Relaxed structures from a DFT study of the reaction Si-O + H2O → Si-OH + H-O of one molecule with one Si-O bond in organosilicate glass (SiCOH) with two methyl groups to three Si (modelled as Si27C18O45H54)

They can include metastable forms, forms that only their symmetry keeps from distorting, and reference structures, such as a clean host or a free molecule. Many lattices were held, and may come from another functional. Learned potentials proposed many of the starting structures, and made any amorphous part.

A cell of the film after the reaction (18 C, 56 H, 46 O and 27 Si atoms), relaxed in r2SCAN+rVV10:
147
Lattice="12.1381 -0.1756 0.0355 -0.1779 12.2876 0.3125 0.0369 0.3095 12.2571" pbc="T T T"
H 10.884 5.101 0.312
H 9.306 3.14 0.619
H 4.027 9.66 0.629
C 4.472 10.662 0.578
C 9.876 2.229 0.815
O 1.95 11.862 0.789
H 9.166 1.414 0.998
O 7.154 4.598 1.015
Si 10.673 9.342 0.991
H 5.486 10.608 0.983
O 4.164 1.092 1.143
O 4.699 6.813 1.171
Si 5.578 1.844 1.3
H -0.028 4.5 1.277
C 11.426 5.174 1.259
H 8.28 8.96 1.328
O 11.744 10.54 1.305
Si 0.188 6.937 1.383
H 8.673 10.683 1.455
Si 3.404 11.851 1.489
O 11.249 7.962 1.609
H 10.442 2.385 1.739
C 9.019 9.675 1.706
O 6.703 0.772 1.791
H 10.695 5.081 2.069
O 5.534 3.057 2.389
Si 6.637 4.272 2.545
O 1.136 6.84 2.696
Si 5.006 6.85 2.748
H 9.024 9.596 2.796
O 5.845 8.193 3.088
O 3.254 11.489 3.068
Si 7.047 -0.003 3.175
H 8.588 2.935 3.199
O 5.879 5.56 3.175
O 6.428 10.74 3.301
O 8.646 0.059 3.41
O 2.248 9.106 3.42
C 8.068 3.812 3.595
H 8.78 4.643 3.637
O 3.623 6.837 3.586
Si 2.16 7.515 3.733
H 11.44 11.738 3.819
H 1.339 1.095 4.038
Si 5.926 9.435 4.118
H 12.061 1.966 4.238
H 1.548 2.841 4.231
Si 3.031 10.319 4.156
H 11.019 5.919 4.274
O 6.279 0.681 4.417
H 10.769 10.204 4.358
C 0.949 1.981 4.549
H 7.766 3.582 4.619
H 10.824 7.647 4.577
O 4.452 9.754 4.707
C 10.936 11.245 4.655
H 4.571 3.199 4.919
C 10.948 6.674 5.064
Si 9.34 12.049 5.076
O 1.635 7.306 5.24
O 6.942 9.086 5.315
O 2.209 10.867 5.425
O 9.7 1.213 5.484
H 11.621 11.23 5.51
H 10.048 6.469 5.651
Si 5.542 1.122 5.801
C 5.137 2.911 5.811
H 6.022 3.552 5.868
O 4.204 0.242 5.974
Si 0.329 6.792 6.069
O 8.461 11.107 6.063
H 10.068 4.18 6.154
Si 1.035 1.802 6.393
O 0.616 5.251 6.508
Si 7.636 9.813 6.614
H 4.514 3.117 6.685
H 3.756 5.511 6.705
Si 2.728 11.672 6.76
O 1.716 0.407 6.859
Si 10.116 1.859 6.919
H 9.647 8.409 6.87
O 1.938 3.016 6.999
C 9.641 3.631 6.998
H 8.554 3.764 6.986
O 6.463 0.706 7.101
O 11.708 1.671 7.145
H 7.403 0.922 7.217
O 0.181 7.727 7.388
C 8.741 8.61 7.447
Si 1.661 4.525 7.531
H 8.219 7.662 7.614
C 3.242 5.461 7.671
O 6.504 10.305 7.666
H 6.285 11.261 7.663
H 10.032 4.076 7.919
H 3.902 9.841 7.875
H 3.051 6.486 8.006
O 9.275 1.021 8.051
C 3.109 10.543 8.148
H 3.92 4.996 8.396
H 9.043 9.014 8.419
H 2.219 9.98 8.443
O 0.88 4.426 8.954
H 9.818 6.795 9.023
Si -0.037 7.893 8.986
H 3.447 11.111 9.022
O 11.859 9.308 9.294
Si 9.492 0.357 9.53
H 7.208 4.102 9.541
H 10.981 5.644 9.704
C 10.701 6.701 9.66
O 1.348 7.464 9.726
O 10.291 11.351 9.681
H 7.207 11.392 9.918
H 2.144 1.764 10.013
H 3.408 3.002 10.143
H 6.32 7.881 10.065
H 7.19 0.728 10.304
H 8.149 5.385 10.317
Si 11.334 10.35 10.398
O 10.226 1.467 10.457
Si 1.191 3.976 10.484
C 7.729 4.385 10.463
C 7.687 12.156 10.54
C 2.461 2.652 10.571
H 8.556 3.682 10.604
H 10.42 7.032 10.667
O 0.421 11.369 11.037
Si 1.925 6.9 11.123
O 3.498 7.242 11.139
O 11.903 3.358 11.166
C 6.247 7.975 11.154
O 1.7 5.306 11.275
H 6.055 9.028 11.382
O 5.259 5.318 11.536
H 7.812 11.74 11.546
H 2.659 2.358 11.605
H 7.221 7.712 11.584
O 10.592 9.548 11.612
Si 11.054 2.087 11.708
Si 4.92 6.894 11.828
H 4.567 11.252 11.778
Si 6.541 4.36 11.862
O 6.043 2.819 12.135
O 12.115 0.996 12.269
O 1.155 7.623 12.354
Si 0.482 12.007 12.541

A cell of the film after the gas was taken out (18 C, 54 H, 45 O and 27 Si atoms), relaxed in r2SCAN+rVV10:
144
Lattice="12.1381 -0.1756 0.0355 -0.1779 12.2876 0.3125 0.0369 0.3095 12.2571" pbc="T T T"
H 10.879 5.165 0.198
C 4.543 10.593 0.414
H 4.086 9.597 0.455
O 2.033 11.819 0.498
H 9.365 3.13 0.561
C 9.932 2.213 0.741
O 4.226 1.031 0.941
H 9.219 1.4 0.917
Si 10.766 9.324 0.914
H 5.538 10.535 0.862
O 7.196 4.545 1.013
O 4.688 6.78 1.143
Si 5.621 1.792 1.177
H 12.045 4.313 1.209
C 11.397 5.191 1.161
O 11.834 10.538 1.163
H 8.387 8.922 1.277
H 8.739 10.657 1.264
Si 3.448 11.8 1.267
Si 0.224 6.906 1.354
O 11.342 7.977 1.601
C 9.107 9.682 1.601
O 6.744 0.729 1.687
H 10.502 2.354 1.665
H 10.64 5.106 1.949
O 5.516 2.981 2.283
Si 6.617 4.183 2.514
O 1.146 6.726 2.679
Si 5.019 6.785 2.718
H 9.104 9.691 2.693
O 3.217 11.447 2.835
O 5.849 5.469 3.133
O 5.914 8.094 3.068
O 6.509 10.657 3.115
H 8.549 2.843 3.239
O 2.252 9.048 3.237
O 8.721 0.004 3.254
Si 6.945 12.204 3.346
H 11.532 11.824 3.444
C 7.969 3.678 3.642
O 3.644 6.812 3.563
Si 2.174 7.481 3.659
H 8.652 4.516 3.822
H 0.512 1.504 3.862
Si 3.011 10.295 3.939
H 2.176 2.087 4.009
Si 5.942 9.415 3.991
H 10.999 10.268 4.06
H 0.828 3.212 4.223
O 6.359 0.522 4.324
H 10.947 5.986 4.268
C 11.122 11.324 4.325
C 1.162 2.185 4.413
O 4.448 9.774 4.491
H 7.563 3.363 4.608
H 10.836 7.709 4.644
Si 9.514 12.019 4.861
C 10.957 6.713 5.085
H 11.866 11.364 5.126
O 1.657 7.37 5.177
O 2.191 10.846 5.207
O 9.819 1.158 5.32
O 6.881 9.197 5.285
H 10.089 6.52 5.724
O 4.239 0.138 5.827
O 8.791 10.936 5.837
Si 5.837 0.35 5.865
H 10.163 4.153 5.949
Si 0.385 6.79 6.013
Si 1.168 1.872 6.23
H 5.773 2.737 6.398
O 0.728 5.244 6.395
Si 7.491 10.184 6.447
O 1.76 0.418 6.635
H 3.862 5.514 6.646
Si 2.713 11.618 6.558
Si 10.224 1.848 6.74
C 9.724 3.616 6.794
H 8.642 3.769 6.775
O 6.367 11.309 6.821
C 6.207 1.845 6.864
O 11.827 1.753 6.934
O 2.082 3.025 6.936
H 7.28 1.992 7
Si 1.762 4.534 7.445
O 0.273 7.69 7.354
C 3.334 5.481 7.606
H 8.711 8.43 7.562
H 10.122 4.066 7.712
H 3.817 9.757 7.693
O 9.48 1.011 7.919
H 5.756 1.739 7.858
H 3.143 6.511 7.923
C 7.943 9.143 7.88
C 3.005 10.45 7.938
H 2.105 9.866 8.147
H 7.073 8.575 8.222
H 3.999 5.02 8.345
H 8.345 9.718 8.717
O 0.948 4.452 8.852
H 9.809 6.875 8.903
Si -0.021 7.888 8.929
H 3.272 10.989 8.854
O 11.83 9.305 9.171
Si 9.504 0.373 9.405
H 7.317 4.231 9.506
H 10.918 5.638 9.523
C 10.684 6.707 9.54
H 7.037 11.777 9.554
O 1.339 7.5 9.733
O 10.15 11.254 9.663
H 2.176 1.768 9.914
H 3.429 3.015 10.05
H 7.253 1.013 10.15
H 6.466 7.713 10.102
Si 11.295 10.316 10.3
C 7.604 12.356 10.292
O 10.265 1.397 10.405
Si 1.211 3.977 10.384
H 8.251 5.454 10.379
C 2.484 2.657 10.476
C 7.821 4.45 10.454
H 8.642 3.736 10.567
H 10.404 6.991 10.56
O 0.361 11.415 10.861
O 11.909 3.349 11.03
Si 1.95 6.886 11.091
O 3.535 7.193 11.078
O 1.698 5.295 11.21
C 6.289 7.92 11.161
H 7.599 11.802 11.238
H 6.059 8.984 11.266
H 2.682 2.363 11.509
O 5.306 5.28 11.526
O 10.686 9.45 11.543
Si 11.096 2.073 11.619
H 4.685 11.175 11.615
H 7.226 7.724 11.697
Si 6.612 4.347 11.832
Si 4.94 6.85 11.807
O 6.137 2.79 12.04
O 0.057 1.194 12.151
O 1.237 7.594 12.36
Si 0.525 12.013 12.37

A cell of the film with the gas or its products, at a minimum along the reaction's path (18 C, 56 H, 46 O and 27 Si atoms), relaxed in r2SCAN+rVV10:
147
Lattice="12.0142 -0.9735 0.2358 -0.9962 12.2226 0.3549 0.2379 0.334 12.0871" pbc="T T T"
H 6.16 2.817 0.361
O 0.578 6.175 0.389
H 1.411 9.24 0.549
Si 2.061 5.565 0.602
H 3.617 1.754 0.669
H 7.836 2.493 0.833
O 4.177 8.822 1.009
Si 11.254 5.503 1.492
H 10.062 9.726 1.465
H 9.266 11.294 1.652
O 7.985 6.026 1.858
H -0.362 8.8 2.005
O 2.331 5.365 2.181
C 9.807 10.511 2.186
O 10.8 4.153 2.279
H 11.446 1.091 2.379
H 9.722 1.424 2.529
O 5.814 7.372 2.473
C -0.511 7.826 2.48
Si 4.689 8.532 2.495
H 10.736 10.952 2.559
Si 7.317 7.023 2.927
H 1.655 9.776 3.017
C 10.678 1.465 3.062
H 0.351 7.619 3.123
O 8.174 8.377 3.074
O 5.277 9.905 3.115
H 3.364 2.756 3.424
H 7.383 3.743 3.355
H 10.627 6.92 3.369
O 3.477 8.024 3.438
H 0.722 11.207 3.486
Si 11.04 3.194 3.575
Si 8.803 9.796 3.551
H 7.631 2.011 3.66
Si 2.091 4.855 3.703
O 0.565 4.329 3.849
C 1.536 10.543 3.786
H 2.46 11.131 3.81
H 5.807 0.323 3.946
H 10.616 0.789 3.92
H 4.35 4.093 4.036
O 7.579 10.776 4.019
H 1.075 2.015 4.089
C 7.384 2.97 4.13
C 3.371 3.604 4.114
O 7.285 6.223 4.322
H 0.576 0.358 4.467
H 6.37 2.887 4.535
Si 6.042 10.439 4.452
O 2.267 6.119 4.726
C 6.149 -0.321 4.762
C 1.173 1.21 4.814
O 10.07 3.644 4.797
H 2.219 0.895 4.854
Si 3.133 7.458 4.913
O 9.736 9.524 4.856
H 3.26 3.23 5.136
H 6.77 0.279 5.431
Si 1.204 9.769 5.424
Si 8.605 3.363 5.454
O -0.255 9.054 5.486
O 6.093 9.224 5.545
O 9.373 7.031 5.729
O 2.293 8.584 5.723
H 4.271 11.572 5.681
Si 7.966 6.24 5.79
O 4.472 7.174 5.784
Si 10.191 8.408 5.931
O 8.193 4.724 6.266
Si 0.55 1.672 6.479
O 8.64 2.152 6.527
Si 5.67 8.004 6.514
O 10.985 1.036 6.631
O 1.328 10.855 6.618
H 7.837 11.198 6.555
H 4.995 4.868 6.779
O 6.928 7.009 6.764
O 1.353 2.944 7.106
H 5.804 3.362 7.232
Si 9.514 1.034 7.327
H 1.196 6.058 7.27
O 9.956 8.998 7.411
O 0.745 0.396 7.477
H 4.068 3.555 7.52
C 5.03 4.076 7.533
H 2.866 5.612 7.619
C 7.758 11.591 7.572
H 2.563 8.492 7.819
H 6.706 11.578 7.875
C 1.85 5.601 8.021
O 5.215 8.529 7.969
H 3.728 0.626 8.103
Si 0.817 11.417 8.066
H 8.31 10.901 8.217
H 11.171 6.333 8.324
Si 1.242 3.921 8.413
O 2.373 8.633 8.759
H 1.436 8.882 8.793
O -0.004 10.219 8.829
O 9.626 1.444 8.896
H 1.837 6.244 8.907
Si 10.502 8.618 8.907
C 2.265 12.022 9.009
O 11.701 3.064 9.097
H 9.569 6.357 9.059
C 10.573 6.794 9.119
Si 5.455 4.699 9.222
H 3.006 11.232 9.156
O 5.358 6.313 9.373
Si 5.585 7.904 9.435
O 6.959 4.182 9.549
H 2.945 0.194 9.623
O 2.083 3.208 9.621
O 7.135 8.255 9.75
Si 10.429 2.454 9.89
O 9.519 9.363 9.958
H 11.007 6.492 10.078
O 9.451 3.689 10.274
O 4.477 4.066 10.36
O 4.684 8.611 10.565
H 7.143 11.291 10.552
Si 7.971 4.071 10.806
Si 8.132 9.059 10.755
Si 3.078 3.446 10.883
H 1.342 8.936 11.013
H 11.562 0.676 11.157
H 4.047 1.202 11.241
H 2.252 10.441 11.22
C 10.964 1.559 11.408
O 8.037 5.564 11.445
C 7.406 10.624 11.379
C 2.077 9.447 11.636
H 7.302 1.85 11.654
C 3.381 1.872 11.793
Si 3.646 8.507 11.802
O 2.386 4.489 11.922
H 10.096 1.233 11.99
H 2.445 1.339 11.993
H 11.568 2.219 12.041
O 8.508 8.088 12.01
H 6.504 10.431 11.969
H 8.129 11.15 12.011
C 7.384 2.861 12.07
O 3.387 6.927 12.095
Si 8.79 6.561 12.44
O 10.372 6.244 12.476

A cell of the film with the gas or its products, at a minimum along the reaction's path (18 C, 56 H, 46 O and 27 Si atoms), relaxed in r2SCAN+rVV10:
147
Lattice="12.0142 -0.9735 0.2358 -0.9962 12.2226 0.3549 0.2379 0.334 12.0871" pbc="T T T"
H 2.027 1.844 0.368
O 0.24 5.599 0.37
H 6.432 2.616 0.53
Si 1.845 5.769 0.482
H 3.673 2.316 0.83
O 3.855 9.13 1.041
H 8.126 2.605 1.057
H 0.521 9.713 1.126
H 9.695 9.805 1.323
Si 11.005 5.23 1.458
H 8.75 11.282 1.53
O 7.666 6.06 1.617
O 2.323 5.433 1.992
C 9.419 10.585 2.041
O 10.35 3.984 2.277
O 5.617 7.529 2.316
H 10.323 11.131 2.32
C -0.503 7.518 2.429
H 0.571 7.728 2.412
H 11.335 0.991 2.473
H 10.983 7.485 2.47
Si 4.471 8.66 2.455
H 9.604 1.228 2.684
Si 7.104 7.056 2.739
H 1.673 9.88 2.936
O 8.005 8.375 2.963
C 10.575 1.347 3.175
O 5.051 9.973 3.19
H 3.297 2.786 3.282
O 3.274 8.027 3.328
H 7.474 3.632 3.377
H 0.767 11.309 3.447
O 0.472 4.351 3.533
Si 2 4.894 3.495
Si 8.588 9.801 3.482
Si 10.892 3.117 3.554
H 11.26 6.242 3.686
C 1.568 10.62 3.729
H 7.713 1.918 3.767
H 4.261 4.163 3.84
H 2.503 11.188 3.777
H 5.781 0.505 3.918
C 3.29 3.661 3.937
H 10.595 0.708 4.062
H 1.083 2.084 4.07
O 7.158 6.187 4.1
O 7.374 10.692 4.118
C 7.449 2.893 4.186
H 0.601 0.426 4.463
Si 5.807 10.507 4.532
H 6.421 2.831 4.554
O 2.104 6.112 4.583
O 9.652 9.545 4.688
C 6.013 -0.163 4.751
H 2.25 0.969 4.809
C 1.203 1.28 4.796
Si 2.991 7.435 4.808
O 10.106 3.632 4.879
H 3.188 3.325 4.973
O -0.293 9.097 5.246
Si 1.177 9.786 5.322
O 9.335 7.039 5.448
H 6.641 0.383 5.462
Si 8.62 3.405 5.516
Si 7.896 6.302 5.543
O 4.381 7.106 5.582
H 4.078 11.81 5.615
Si 10.153 8.407 5.726
O 2.21 8.567 5.655
O 5.66 9.398 5.716
O 8.113 4.827 6.148
O 6.913 7.2 6.444
Si 5.487 7.957 6.423
Si 0.615 1.744 6.473
O 1.27 10.863 6.528
H 7.849 11.441 6.492
O 11.062 1.168 6.636
H 5.705 3.739 6.628
O 8.705 2.322 6.715
O 1.474 2.982 7.102
C 8.822 -0.486 7.191
H 1.431 6.152 7.166
O 9.975 8.933 7.238
O 0.775 0.444 7.449
Si 9.619 1.154 7.397
H 4.206 3.216 7.411
H 5.662 2.208 7.517
C 5.296 3.24 7.511
H 3.081 5.607 7.496
C 2.07 5.67 7.912
H 6.784 11.728 7.884
O 5.069 8.068 7.982
Si 0.797 11.412 7.989
H 8.381 10.977 8.104
H 3.566 0.736 8.184
H 11.28 6.307 8.27
Si 1.409 4.018 8.368
O 6.008 5.709 8.717
Si 10.512 8.582 8.748
O -0.016 10.214 8.736
O -0.136 4.155 8.846
H 2.111 6.314 8.799
H 3.149 11.314 8.807
H 9.617 6.3 8.868
C 2.283 11.972 8.921
O 9.852 1.472 8.974
Si 5.827 4.129 9.035
C 10.601 6.764 9.001
Si 5.868 7.246 9.17
O 7.321 7.952 9.339
O 2.276 3.36 9.586
O 7.24 3.533 9.571
O 9.497 9.343 9.763
Si 10.707 2.463 9.946
H 2.905 9.447 9.88
H 10.964 6.494 9.998
H 2.074 12.09 9.989
H 6.754 10.939 10.132
O 4.76 3.946 10.251
Si 8.084 8.889 10.431
O 9.718 3.628 10.483
O 5.04 7.324 10.548
H 4.484 8.128 10.608
O 3.488 9.478 10.649
Si 3.265 3.738 10.823
Si 8.159 3.831 10.873
H 12.056 0.711 11.047
C 7.116 10.35 10.978
O 7.957 5.406 11.261
C 11.398 1.524 11.37
O 2.77 5.127 11.504
H 0.744 10.227 11.458
H 3.665 1.458 11.636
H 6.252 10.043 11.576
H 7.746 11.004 11.591
O 8.452 7.98 11.73
H 10.591 1.095 11.971
H 7.768 1.691 12.025
H 11.967 2.207 12.012
C 3.27 2.382 12.071
Si 2.831 9.195 12.136
O 2.423 7.641 12.237
C 7.697 2.751 12.295
Si 8.623 6.474 12.26
C 1.377 10.303 12.352
O 10.189 6.137 12.462
H 1.689 11.347 12.457

A cell of the film after the reaction (18 C, 56 H, 46 O and 27 Si atoms), relaxed in r2SCAN+rVV10:
147
Lattice="12.0142 -0.9735 0.2358 -0.9962 12.2226 0.3549 0.2379 0.334 12.0871" pbc="T T T"
C 7.395 2.309 0.244
C 2.769 2.413 0.217
O 0.313 5.665 0.296
O 2.17 7.517 0.287
Si 1.891 5.956 0.49
H 6.382 2.508 0.608
H 1.821 2.556 0.748
H 3.585 2.559 0.932
O 4.008 9.193 1.05
H 8.092 2.472 1.074
H 0.932 10.291 1.183
H 9.818 9.761 1.337
Si 11.031 5.241 1.365
H 8.774 11.175 1.511
H -0.246 8.51 1.596
O 7.734 5.983 1.678
O 2.355 5.468 1.959
C 9.489 10.537 2.037
C -0.577 7.659 2.197
O 10.471 4.009 2.265
O 5.682 7.502 2.303
H 10.353 11.148 2.304
H 11.47 1.009 2.442
Si 4.575 8.678 2.459
H 9.732 1.217 2.633
Si 7.155 7.019 2.76
H 0.193 7.44 2.945
H 10.535 6.983 2.979
O 8.078 8.324 2.968
H 1.605 9.8 3.037
C 10.695 1.352 3.134
O 5.204 9.946 3.232
H 3.39 2.832 3.288
H 7.536 3.667 3.299
O 3.357 8.076 3.326
Si 10.979 3.123 3.539
Si 2.067 4.933 3.473
Si 8.702 9.733 3.489
H 0.702 11.237 3.542
H 7.765 1.938 3.63
O 0.553 4.362 3.551
H 4.348 4.237 3.794
C 1.521 10.565 3.811
H 2.453 11.14 3.81
H 5.911 0.444 3.932
C 3.383 3.727 3.914
H 10.714 0.712 4.02
C 7.498 2.899 4.079
O 7.161 6.176 4.137
H 1.218 2.143 4.161
O 7.523 10.628 4.183
H 6.464 2.826 4.431
H 0.731 0.473 4.483
O 2.157 6.159 4.547
O 9.806 9.437 4.648
Si 5.949 10.467 4.582
C 6.168 -0.19 4.784
Si 3.072 7.461 4.794
H 2.354 1.013 4.929
C 1.306 1.321 4.87
O 10.148 3.599 4.851
H 3.295 3.419 4.96
Si 8.648 3.354 5.448
O -0.228 8.957 5.367
Si 1.206 9.732 5.42
H 6.809 0.385 5.458
O 9.367 6.965 5.454
O 4.465 7.082 5.539
Si 7.925 6.243 5.567
Si 10.213 8.315 5.745
O 2.316 8.566 5.691
H 4.246 11.794 5.678
O 5.779 9.354 5.763
O 8.133 4.75 6.131
Si 5.549 7.906 6.431
Si 0.626 1.727 6.526
O 6.961 7.119 6.513
H 7.978 11.293 6.52
O 11.081 1.171 6.625
O 8.687 2.223 6.605
O 1.264 10.797 6.632
H 5.671 3.504 6.679
H 1.354 6.085 6.999
O 1.457 2.94 7.243
O 9.947 8.879 7.231
Si 9.62 1.108 7.347
H 4.125 3.069 7.432
O 0.709 0.392 7.453
H 2.99 5.623 7.479
C 7.893 11.656 7.549
H 5.542 2.019 7.634
C 5.212 3.06 7.567
C 1.954 5.701 7.829
H 6.837 11.632 7.84
O 5.056 7.98 7.972
H 3.704 0.494 8.053
Si 0.741 11.373 8.071
H 11.238 6.264 8.235
H 8.443 10.956 8.183
Si 1.307 4.082 8.402
H 1.925 6.44 8.638
O 5.882 5.577 8.683
H 9.578 6.229 8.836
Si 10.452 8.523 8.753
O -0.113 10.193 8.796
O 9.785 1.477 8.921
C 10.558 6.701 8.975
C 2.166 11.998 9.035
O 11.76 3.236 9.059
Si 5.735 4.001 9.057
Si 5.786 7.112 9.154
O 7.207 7.808 9.442
H 2.853 11.21 9.351
H 2.814 0.32 9.564
O 7.147 3.441 9.617
O 2.13 3.572 9.721
O 9.383 9.238 9.746
Si 10.624 2.453 9.917
H 10.926 6.419 9.966
H 6.666 10.817 10.14
O 4.678 3.884 10.297
H 4.059 8.763 10.297
O 9.618 3.573 10.511
O 4.901 7.239 10.512
Si 8.005 8.787 10.47
O 3.501 9.513 10.578
H 4.257 6.551 10.769
Si 8.065 3.747 10.92
Si 3.18 3.919 10.898
H 12.089 0.752 10.96
C 7.045 10.256 10.999
C 11.349 1.483 11.303
O 7.833 5.316 11.325
O 2.957 5.468 11.434
H 0.95 10.529 11.509
H 6.191 9.974 11.621
H 7.69 10.928 11.576
H 10.561 0.943 11.838
O 8.409 7.889 11.766
H 7.685 1.589 12.037
H 3.041 1.711 11.956
H 11.831 2.163 12.013
Si 2.985 9.352 12.103
H 2.151 11.627 12.201
Si 8.592 6.377 12.274
C 1.689 10.641 12.312
O 10.157 5.994 12.356

A cell of the film with the gas or its products, at a minimum along the reaction's path (18 C, 56 H, 46 O and 27 Si atoms), relaxed in r2SCAN+rVV10:
147
Lattice="12.1381 -0.1756 0.0355 -0.1779 12.2876 0.3125 0.0369 0.3095 12.2571" pbc="T T T"
H 10.761 5.179 0.279
H 3.924 9.652 0.535
C 4.386 10.647 0.508
H 9.227 3.184 0.58
O 1.871 11.857 0.63
C 9.776 2.257 0.765
H 9.048 1.453 0.919
O 4.066 1.083 1.038
Si 10.61 9.348 0.972
H 5.383 10.578 0.95
O 7.048 4.589 1.063
C 11.286 5.217 1.238
O 4.616 6.825 1.202
O 11.664 10.571 1.236
Si 5.465 1.843 1.254
H 11.946 4.347 1.284
H 8.235 8.915 1.322
H 8.563 10.655 1.317
Si 0.092 6.948 1.412
Si 3.298 11.848 1.377
H 10.328 2.383 1.703
O 11.193 8.005 1.662
C 8.942 9.684 1.651
O 6.59 0.781 1.762
H 10.537 5.128 2.032
O 5.374 3.04 2.356
Si 6.496 4.224 2.569
O 1.033 6.787 2.725
H 8.938 9.688 2.744
Si 4.91 6.835 2.779
O 3.096 11.499 2.951
O 5.754 5.523 3.219
O 5.806 8.136 3.156
O 6.381 10.711 3.202
O 8.603 0.055 3.28
H 8.419 2.871 3.278
O 2.132 9.098 3.328
Si 6.822 12.261 3.413
H 11.436 11.915 3.483
O 3.528 6.858 3.607
C 7.854 3.714 3.686
Si 2.055 7.523 3.722
H 0.668 1.392 3.911
H 8.548 4.544 3.86
Si 2.889 10.338 4.044
H 10.894 10.338 4.037
Si 5.82 9.466 4.068
H 2.249 2.14 4.165
H 0.788 3.134 4.235
H 10.858 6.018 4.303
C 11.015 11.384 4.34
O 6.266 0.581 4.407
C 1.201 2.15 4.487
O 4.33 9.806 4.584
H 7.46 3.405 4.659
H 10.724 7.734 4.697
Si 9.407 12.073 4.88
H 6.741 5.94 5.061
C 10.844 6.734 5.13
O 1.543 7.386 5.238
H 11.746 11.396 5.154
O 9.707 1.208 5.343
O 2.078 10.877 5.323
O 6.774 9.227 5.358
H 9.959 6.524 5.741
H 7.073 7.285 5.705
O 7.178 6.329 5.833
O 4.153 0.152 5.907
Si 5.747 0.393 5.949
O 8.69 10.979 5.851
H 10.099 4.198 6.007
Si 0.261 6.816 6.072
Si 1.107 1.888 6.309
H 5.691 2.782 6.489
O 0.611 5.275 6.471
Si 7.414 10.232 6.506
H 3.749 5.572 6.727
Si 2.63 11.641 6.669
O 1.7 0.45 6.779
Si 10.133 1.886 6.764
C 9.646 3.653 6.84
H 8.569 3.834 6.812
O 11.737 1.765 6.937
O 6.289 11.348 6.89
C 6.103 1.882 6.96
O 1.979 3.066 7.025
H 7.174 2.022 7.124
O 0.148 7.732 7.404
Si 1.65 4.576 7.522
H 8.705 8.504 7.573
C 3.215 5.534 7.684
H 3.66 9.686 7.713
H 10.043 4.088 7.765
O 9.397 1.029 7.937
H 5.625 1.776 7.94
C 7.906 9.174 7.911
H 3.015 6.563 8
C 2.947 10.455 8.031
H 7.066 8.553 8.234
H 2.021 9.961 8.337
H 3.886 5.08 8.423
H 8.283 9.743 8.765
O 0.835 4.49 8.93
H 3.359 10.965 8.908
H 9.689 6.894 8.958
Si 11.998 7.746 9.016
O 11.72 9.339 9.239
Si 9.411 0.421 9.435
H 7.15 4.29 9.549
H 10.81 5.671 9.58
C 10.567 6.738 9.595
H 6.942 11.828 9.589
O 10.055 11.3 9.723
O 1.223 7.528 9.78
H 2.068 1.814 9.999
H 3.323 3.058 10.149
H 6.274 7.772 10.105
H 7.159 1.075 10.163
C 7.508 12.415 10.32
O 10.164 1.464 10.421
H 8.133 5.454 10.44
Si 11.182 10.347 10.368
Si 1.101 4.022 10.463
C 7.665 4.467 10.501
C 2.373 2.702 10.565
H 8.458 3.72 10.595
H 10.29 7.022 10.616
O 0.251 11.431 10.95
O 11.802 3.395 11.114
Si 1.821 6.935 11.153
O 3.401 7.261 11.166
C 6.152 7.967 11.175
O 1.588 5.342 11.286
H 5.932 9.031 11.305
H 7.499 11.874 11.273
H 2.559 2.407 11.6
O 5.162 5.328 11.575
O 10.546 9.483 11.599
Si 10.967 2.118 11.666
H 7.111 7.758 11.663
H 4.527 11.242 11.712
Si 6.461 4.384 11.882
Si 4.819 6.901 11.857
O 5.971 2.835 12.11
O 12.041 1.046 12.248
O 1.083 7.648 12.405
Si 0.376 12.043 12.457
